Relaxed surfaces of NiSnP (Pbca)

Miller indices refer to the conventional cell with roughly a = 6.0 Å, b = 6.0 Å, c = 11.1 Å. A slab's termination, or an adsorbate's site, needn't be the most stable one. Unless it was free, the lattice is the bulk crystal's, which may come from another functional.

A (001) slab with C added as an adsorbate (1 C, 8 Ni, 8 P and 8 Sn atoms), relaxed in r2SCAN with the first 12 atoms held:
25
Lattice="6.0382 0 0 0 6.0907 0 0 0 23.5265" pbc="T T F"
Sn 0.827 0.008 6.123
Sn 2.192 3.053 6.123
Ni 3.158 0.813 6.779
P 5.135 1.792 6.802
Ni 5.899 3.858 6.779
P 3.923 4.837 6.802
P 2.108 1.295 8.631
P 0.911 4.34 8.631
Ni 0.105 2.242 8.801
Ni 2.914 5.288 8.801
Sn 3.795 2.985 9.687
Sn 5.262 6.03 9.687
Sn 0.721 2.935 11.343
Sn 2.297 5.993 11.338
Ni 5.957 5.257 12.145
Ni 3.078 2.244 12.225
P 5.068 1.262 12.416
P 3.962 4.297 12.432
P 0.952 4.809 14.045
P 1.908 1.826 14.129
Ni 0.031 0.63 14.211
Ni 3.016 3.849 14.352
C 1.161 3.306 14.889
Sn 3.806 6.075 15.07
Sn 5.148 2.744 15.516

A (001) slab with C added as an adsorbate (1 C, 8 Ni, 8 P and 8 Sn atoms), relaxed in r2SCAN with the first 12 atoms held:
25
Lattice="6.0382 0 0 0 6.0907 0 0 0 23.5265" pbc="T T F"
Sn 0.827 0.008 6.123
Sn 2.192 3.053 6.123
Ni 3.158 0.813 6.779
P 5.135 1.792 6.802
Ni 5.899 3.858 6.779
P 3.923 4.837 6.802
P 2.108 1.295 8.631
P 0.911 4.34 8.631
Ni 0.105 2.242 8.801
Ni 2.914 5.288 8.801
Sn 3.795 2.985 9.687
Sn 5.262 6.03 9.687
Sn 0.75 2.969 11.333
Sn 2.284 6 11.353
Ni 3.135 2.245 12.164
Ni 5.94 5.264 12.201
P 5.16 1.281 12.433
P 3.921 4.332 12.467
P 2.109 1.643 14.054
P 0.985 4.718 14.102
Ni 0.22 0.637 14.206
Ni 2.939 3.695 14.331
C 3.264 1.844 15.287
Sn 5.382 2.72 15.414
Sn 4.154 5.828 15.414

A (001) slab with O added as an adsorbate (8 Ni, 1 O, 8 P and 8 Sn atoms), relaxed in r2SCAN with the first 12 atoms held:
25
Lattice="6.0382 0 0 0 6.0907 0 0 0 23.5265" pbc="T T F"
Sn 0.827 0.008 6.123
Sn 2.192 3.053 6.123
Ni 3.158 0.813 6.779
P 5.135 1.792 6.802
Ni 5.899 3.858 6.779
P 3.923 4.837 6.802
P 2.108 1.295 8.631
P 0.911 4.34 8.631
Ni 0.105 2.242 8.801
Ni 2.914 5.288 8.801
Sn 3.795 2.985 9.687
Sn 5.262 6.03 9.687
Sn 2.281 5.993 11.337
Sn 0.785 2.988 11.364
Ni 3.129 2.225 12.203
Ni 5.96 5.255 12.279
P 5.133 1.29 12.354
P 3.978 4.296 12.402
Ni 0.151 0.833 14.161
P 2.083 1.787 14.169
Ni 2.874 3.801 14.206
P 0.949 4.863 14.259
Sn 3.814 5.981 14.873
Sn 4.89 2.69 15.35
O 0.156 4.323 15.519

A (001) slab with O added as an adsorbate (8 Ni, 1 O, 8 P and 8 Sn atoms), relaxed in r2SCAN with the first 12 atoms held:
25
Lattice="6.0382 0 0 0 6.0907 0 0 0 23.5265" pbc="T T F"
Sn 0.827 0.008 6.123
Sn 2.192 3.053 6.123
Ni 3.158 0.813 6.779
P 5.135 1.792 6.802
Ni 5.899 3.858 6.779
P 3.923 4.837 6.802
P 2.108 1.295 8.631
P 0.911 4.34 8.631
Ni 0.105 2.242 8.801
Ni 2.914 5.288 8.801
Sn 3.795 2.985 9.687
Sn 5.262 6.03 9.687
Sn 2.263 6.045 11.332
Sn 0.777 2.947 11.353
Ni 5.932 5.27 12.189
Ni 3.112 2.222 12.286
P 5.091 1.26 12.372
P 3.899 4.32 12.378
Ni 0.258 0.794 14.126
P 1.072 4.882 14.053
Ni 3.044 3.892 14.309
P 2.229 1.647 14.446
Sn 5.473 3.076 14.836
Sn 4.107 6.039 15.024
O 2.286 2.673 15.655

A (001) slab (8 Ni, 8 P and 8 Sn atoms), relaxed in r2SCAN with the first 12 atoms held:
24
Lattice="6.0382 0 0 0 6.0907 0 0 0 23.5265" pbc="T T F"
Sn 0.827 0.008 6.123
Sn 2.192 3.053 6.123
Ni 3.158 0.813 6.779
P 5.135 1.792 6.802
Ni 5.899 3.858 6.779
P 3.923 4.837 6.802
P 2.108 1.295 8.631
P 0.911 4.34 8.631
Ni 0.105 2.242 8.801
Ni 2.914 5.288 8.801
Sn 3.795 2.985 9.687
Sn 5.262 6.03 9.687
Sn 0.776 2.987 11.34
Sn 2.245 6.033 11.34
Ni 3.125 2.244 12.224
Ni 5.934 5.29 12.222
P 5.128 1.296 12.398
P 3.929 4.342 12.398
Ni 0.139 0.799 14.245
P 2.119 1.778 14.219
Ni 2.882 3.846 14.246
P 0.902 4.824 14.22
Sn 5.211 3.037 14.91
Sn 3.847 6.082 14.911
